Relaxed structures from a DFT study of these cases:
- the Si-N pair (Si on Cu's site and interstitial N) in Cu (Fm-3m); 108-site supercell
- Si on Cu's site in Cu (Fm-3m); 108-site supercell
- interstitial N in Cu (Fm-3m); 108-site supercell

They can include metastable forms, forms that only their symmetry keeps from distorting, and reference structures, such as a clean host or a free molecule. Many lattices were held, and may come from another functional. Learned potentials proposed many of the starting structures, and made any amorphous part.

A supercell with Si in place of Cu and interstitial N (107 Cu, 1 N and 1 Si atoms), relaxed in r2SCAN:
109
Lattice="0 0 10.7158 10.7158 0 0 0 10.7158 0" pbc="T T T"
N 7.144 0 1.375
Cu 1.786 0 1.792
Cu 5.237 0 1.843
Cu 9.051 0 1.843
Cu 0.021 1.808 1.787
Cu 3.551 1.808 1.787
Cu 7.144 1.907 1.843
Cu 1.786 3.584 1.787
Cu 5.336 3.593 1.787
Cu 8.952 3.593 1.787
Cu 0.012 5.358 1.787
Cu 3.56 5.358 1.787
Cu 7.144 5.358 1.792
Cu 1.786 7.132 1.787
Cu 5.336 7.123 1.787
Cu 8.952 7.123 1.787
Cu 7.144 8.809 1.843
Cu 0.021 8.908 1.787
Cu 3.551 8.908 1.787
Cu 0.035 0 3.594
Cu 3.537 0 3.594
Cu 7.144 0 3.62
Cu 1.786 1.803 3.583
Cu 5.328 1.816 3.599
Cu 8.96 1.816 3.599
Cu 0.013 3.585 3.58
Cu 3.559 3.585 3.58
Cu 7.144 3.607 3.594
Cu 1.786 5.358 3.58
Cu 5.341 5.358 3.583
Cu 8.947 5.358 3.583
Cu 0.013 7.131 3.58
Cu 3.559 7.131 3.58
Cu 7.144 7.109 3.594
Cu 1.786 8.913 3.583
Cu 5.328 8.9 3.599
Cu 8.96 8.9 3.599
Cu 1.786 0 5.369
Cu 5.343 0 5.351
Cu 8.945 0 5.351
Cu 0.014 1.798 5.366
Cu 3.558 1.798 5.366
Cu 7.144 1.801 5.351
Cu 1.786 3.582 5.366
Cu 5.346 3.586 5.366
Cu 8.942 3.586 5.366
Cu 0.01 5.358 5.366
Cu 3.562 5.358 5.366
Cu 7.144 5.358 5.369
Cu 1.786 7.134 5.366
Cu 5.346 7.13 5.366
Cu 8.942 7.13 5.366
Cu 0.014 8.918 5.366
Cu 3.558 8.918 5.366
Cu 7.144 8.915 5.351
Cu 0.006 0 7.129
Cu 3.566 0 7.129
Cu 7.144 0 7.107
Cu 1.786 1.793 7.139
Cu 5.35 1.794 7.131
Cu 8.938 1.794 7.131
Cu 0.008 3.58 7.143
Cu 3.564 3.58 7.143
Cu 7.144 3.578 7.129
Cu 1.786 5.358 7.141
Cu 5.351 5.358 7.139
Cu 8.937 5.358 7.139
Cu 0.008 7.136 7.143
Cu 3.564 7.136 7.143
Cu 7.144 7.138 7.129
Cu 1.786 8.923 7.139
Cu 5.35 8.922 7.131
Cu 8.938 8.922 7.131
Cu 1.786 0 8.907
Cu 5.311 0 8.905
Cu 8.977 0 8.905
Cu 0.015 1.799 8.915
Cu 3.557 1.799 8.915
Cu 7.144 1.833 8.905
Cu 1.786 3.581 8.922
Cu 5.345 3.587 8.915
Cu 8.943 3.587 8.915
Cu 0.009 5.358 8.922
Cu 3.563 5.358 8.922
Cu 7.144 5.358 8.907
Cu 1.786 7.135 8.922
Cu 5.345 7.129 8.915
Cu 8.943 7.129 8.915
Cu 0.015 8.917 8.915
Cu 3.557 8.917 8.915
Cu 7.144 8.883 8.905
Si 7.144 0 10.36
Cu 0.037 0 10.707
Cu 3.535 0 10.707
Cu 1.786 1.801 10.708
Cu 5.335 1.809 10.69
Cu 8.953 1.809 10.69
Cu 0.011 3.583 10.708
Cu 3.561 3.583 10.708
Cu 7.144 3.609 10.707
Cu 1.786 5.358 10.709
Cu 5.343 5.358 10.708
Cu 8.945 5.358 10.708
Cu 0.011 7.132 10.708
Cu 3.561 7.132 10.708
Cu 7.144 7.107 10.707
Cu 1.786 8.915 10.708
Cu 5.335 8.907 10.69
Cu 8.953 8.907 10.69

A supercell with Si in place of Cu and interstitial N (107 Cu, 1 N and 1 Si atoms), relaxed in r2SCAN:
109
Lattice="0 0 10.7158 10.7158 0 0 0 10.7158 0" pbc="T T T"
Cu 1.82 0.024 1.795
Cu 5.343 0.021 1.777
Cu 8.908 0.104 1.765
Cu 0.015 1.804 1.787
Cu 3.576 1.798 1.787
Cu 7.123 1.801 1.777
Cu 1.797 3.569 1.79
Cu 5.346 3.568 1.787
Cu 8.93 3.57 1.786
Cu 0.026 5.327 1.786
Cu 3.574 5.347 1.79
Cu 7.12 5.323 1.795
Cu 8.924 6.987 1.78
Cu 1.817 7.118 1.786
Cu 5.339 7.129 1.787
Cu 0.157 8.936 1.78
Cu 3.574 8.929 1.786
N 8.977 8.883 1.833
Cu 7.04 8.951 1.765
Cu 0.023 0.026 3.595
Cu 3.578 0.013 3.583
Cu 7.119 0.025 3.62
Cu 1.796 1.796 3.581
Cu 5.346 1.798 3.579
Cu 8.931 1.804 3.587
Cu 0.014 3.571 3.586
Cu 3.569 3.575 3.582
Cu 7.131 3.566 3.583
Cu 1.794 5.35 3.579
Cu 5.348 5.348 3.581
Cu 8.93 5.327 3.598
Cu 0.024 7.12 3.596
Cu 3.573 7.13 3.586
Cu 7.118 7.12 3.595
Cu 1.817 8.93 3.598
Cu 5.339 8.929 3.587
Cu 8.924 8.936 3.728
Cu 1.796 0.006 5.368
Cu 5.338 0.009 5.369
Cu 8.939 0.024 5.392
Cu 0.009 1.796 5.368
Cu 3.568 1.795 5.364
Cu 7.135 1.806 5.369
Cu 1.791 3.575 5.363
Cu 5.349 3.576 5.364
Cu 8.934 3.569 5.369
Cu 0.007 5.35 5.366
Cu 7.138 5.348 5.368
Cu 3.569 5.353 5.363
Cu 1.794 7.137 5.366
Cu 5.348 7.135 5.368
Cu 8.93 7.118 5.389
Cu 0.026 8.93 5.389
Cu 3.574 8.926 5.369
Cu 7.12 8.921 5.392
Cu 3.568 0.007 7.14
Cu 7.128 0.015 7.122
Cu 1.792 1.795 7.14
Cu 5.343 1.801 7.139
Cu 8.931 1.798 7.148
Cu 0.01 3.575 7.141
Cu 3.566 3.578 7.138
Cu 7.137 3.576 7.14
Cu 8.934 5.347 7.146
Cu 1.791 5.353 7.141
Cu 5.349 5.352 7.14
Cu 0.014 7.13 7.145
Cu 3.569 7.133 7.141
Cu 1.797 8.926 7.146
Cu 5.346 8.928 7.148
Cu 8.93 8.929 7.145
Cu 0.011 0.013 7.15
Cu 7.131 7.133 7.15
Cu 1.797 0.009 8.91
Cu 5.339 0.016 8.911
Cu 8.921 0.021 8.915
Cu 0.007 1.798 8.918
Cu 3.567 1.801 8.915
Cu 7.128 1.805 8.911
Cu 1.792 3.576 8.92
Cu 5.343 3.577 8.915
Cu 8.931 3.568 8.918
Cu 0.009 5.348 8.92
Cu 7.135 5.347 8.91
Cu 3.568 5.352 8.92
Cu 1.796 7.135 8.92
Cu 5.346 7.136 8.918
Cu 8.931 7.129 8.911
Cu 0.015 8.929 8.911
Cu 3.576 8.928 8.918
Cu 7.123 8.939 8.915
Si 7.074 0.07 10.646
Cu 8.908 8.951 10.612
Cu 0.048 0.025 10.691
Cu 3.55 0.015 10.7
Cu 1.797 1.806 10.707
Cu 5.339 1.805 10.7
Cu 8.921 1.801 10.695
Cu 0.011 3.566 10.703
Cu 3.568 3.576 10.709
Cu 7.128 3.594 10.7
Cu 1.796 5.348 10.71
Cu 5.338 5.347 10.707
Cu 8.939 5.323 10.691
Cu 0.023 7.12 10.69
Cu 3.578 7.133 10.703
Cu 7.119 7.096 10.691
Cu 1.82 8.921 10.691
Cu 5.343 8.939 10.695

A supercell with Si in place of Cu and interstitial N (107 Cu, 1 N and 1 Si atoms), relaxed in r2SCAN:
109
Lattice="0 0 10.7158 10.7158 0 0 0 10.7158 0" pbc="T T T"
Cu 0 0 0.025
Si 7.172 0 0.023
Cu 1.757 1.823 0.027
Cu 5.389 1.812 0.027
Cu 8.925 1.79 0.012
Cu 3.573 3.597 0.02
Cu 7.156 3.604 0.007
Cu 10.702 3.58 0.01
Cu 1.772 5.358 0.014
Cu 5.363 5.358 0.011
Cu 8.939 5.358 0.007
Cu 3.573 7.119 0.02
Cu 7.156 7.111 0.007
Cu 10.702 7.136 0.01
Cu 1.757 8.893 0.027
Cu 5.389 8.904 0.027
Cu 8.925 8.926 0.012
Cu 3.543 0 0.124
Cu 1.764 0 1.824
Cu 5.38 0 1.803
Cu 8.92 0 1.79
Cu 3.572 1.809 1.81
Cu 7.152 1.791 1.79
Cu 10.704 1.798 1.802
Cu 1.779 3.585 1.799
Cu 5.365 3.583 1.797
Cu 8.93 3.579 1.795
Cu 3.57 5.358 1.797
Cu 7.152 5.358 1.802
Cu 10.709 5.358 1.796
Cu 1.779 7.13 1.799
Cu 5.365 7.132 1.797
Cu 8.93 7.137 1.795
Cu 3.572 8.907 1.81
Cu 7.152 8.924 1.79
Cu 10.704 8.918 1.802
Cu 3.575 0 3.57
Cu 7.154 0 3.59
Cu 10.698 0 3.569
Cu 1.775 1.802 3.576
Cu 5.369 1.8 3.568
Cu 8.929 1.794 3.571
Cu 3.571 3.583 3.573
Cu 7.151 3.578 3.571
Cu 10.71 3.582 3.575
Cu 1.78 5.358 3.575
Cu 5.363 5.358 3.573
Cu 8.931 5.358 3.574
Cu 3.571 7.132 3.573
Cu 7.151 7.138 3.571
Cu 10.71 7.133 3.575
Cu 1.775 8.913 3.576
Cu 5.369 8.916 3.568
Cu 8.929 8.922 3.571
Cu 1.763 0 5.328
Cu 5.372 0 5.329
Cu 8.934 0 5.347
Cu 3.573 1.806 5.332
Cu 7.153 1.802 5.348
Cu 10.707 1.796 5.347
Cu 1.782 3.584 5.349
Cu 5.364 3.582 5.347
Cu 8.93 3.581 5.349
Cu 3.573 5.358 5.347
Cu 7.151 5.358 5.349
Cu 1.782 7.132 5.349
Cu 5.364 7.134 5.347
Cu 8.93 7.135 5.349
Cu 3.573 8.91 5.332
Cu 7.153 8.914 5.348
Cu 10.707 8.92 5.347
Cu 10.71 5.358 5.351
Cu 3.572 0 7.013
Cu 7.166 0 7.111
Cu 10.686 0 7.123
Cu 1.76 1.813 7.116
Cu 5.386 1.81 7.124
Cu 8.932 1.802 7.132
Cu 3.573 3.595 7.122
Cu 7.153 3.583 7.135
Cu 10.71 3.586 7.133
Cu 1.777 5.358 7.129
Cu 5.369 5.358 7.127
Cu 8.932 5.358 7.134
Cu 3.573 7.121 7.122
Cu 7.153 7.133 7.135
Cu 10.71 7.13 7.133
Cu 1.76 8.903 7.116
Cu 5.386 8.905 7.124
Cu 8.932 8.913 7.132
Cu 1.654 0 8.923
N 3.567 0 8.921
Cu 8.934 0 8.937
Cu 7.173 1.807 8.931
Cu 10.689 1.809 8.927
Cu 3.578 1.912 8.933
Cu 1.767 3.598 8.928
Cu 5.379 3.599 8.927
Cu 8.933 3.583 8.928
Cu 3.57 5.358 8.927
Cu 7.157 5.358 8.919
Cu 10.708 5.358 8.929
Cu 1.767 7.118 8.928
Cu 5.379 7.117 8.927
Cu 8.933 7.133 8.928
Cu 3.578 8.804 8.933
Cu 7.173 8.909 8.931
Cu 10.689 8.907 8.927
Cu 5.496 0 8.97
